Relaxed crystal structures

PrSbO4 (P21/c), relaxed in r2SCAN+rVV10:
{"group": "P2_1/c", "cell": {"a": 7.662, "b": 5.552, "c": 7.706, "beta": 100.71}, "sites": [["Pr", "4e", 0.1527, 0.2273, 0.4016], ["Sb", "4e", 0.336, 0.7315, 0.1995], ["O", "4e", 0.1204, 0.5231, 0.1729], ["O", "4e", 0.1703, 0.5062, 0.6316], ["O", "4e", 0.3338, 0.6454, 0.9462], ["O", "4e", 0.4405, 0.0881, 0.7953]]}

Pr3AsS5Cl2 (Cc), relaxed in r2SCAN+rVV10:
{"group": "Cc", "cell": {"a": 22.003, "b": 6.944, "c": 7.058, "beta": 98.94}, "sites": [["Pr", "4a", 0, 0.2028, 0], ["Pr", "4a", 0.1535, 0.2091, 0.6515], ["Pr", "4a", 0.2996, 0.2114, 0.1349], ["As", "4a", 0.4537, 0.1909, 0.9422], ["S", "4a", 0.031, 0.4233, 0.6656], ["S", "4a", 0.0736, 0.0568, 0.3299], ["S", "4a", 0.2295, 0.057, 0.3962], ["S", "4a", 0.3862, 0.051, 0.4716], ["S", "4a", 0.4183, 0.4182, 0.1293], ["Cl", "4a", 0.1611, 0.3893, 0.0209], ["Cl", "4a", 0.2848, 0.3962, 0.7658]]}

RbPrCdTe3 (Cmcm), relaxed in r2SCAN+rVV10:
{"group": "Cmcm", "cell": {"a": 4.595, "b": 15.998, "c": 12.069}, "sites": [["Rb", "4c", 0, 0.2496, 0.25], ["Pr", "4a", 0, 0, 0], ["Cd", "4c", 0, 0.5377, 0.25], ["Te", "4c", 0, 0.9279, 0.25], ["Te", "8f", 0, 0.3659, 0.5558]]}

Pr2C2S (C2/c), relaxed in r2SCAN+rVV10:
{"group": "C2/c", "cell": {"a": 14.405, "b": 4.045, "c": 7.01, "beta": 104.49}, "sites": [["Pr", "8f", 0.1324, 0.2137, 0.1521], ["C", "8f", 0.2201, 0.3398, 0.5341], ["S", "4e", 0, 0.7169, 0.25]]}

Pr2C2S (C2/m), relaxed in r2SCAN+rVV10:
{"group": "C2/m", "cell": {"a": 7.21, "b": 3.947, "c": 7.544, "beta": 114.62}, "sites": [["Pr", "4i", 0.7264, 0, 0.2318], ["C", "4i", 0.9502, 0, 0.0556], ["S", "2d", 0, 0.5, 0.5]]}

CaPr2Te4 (I-42d), relaxed in r2SCAN+rVV10:
{"group": "I-42d", "cell": {"a": 9.546, "c": 9.673}, "sites": [["Ca", "4a", 0, 0, 0], ["Pr", "8d", 0.3748, 0.25, 0.125], ["Te", "16e", 0.0739, 0.1795, 0.3031]]}
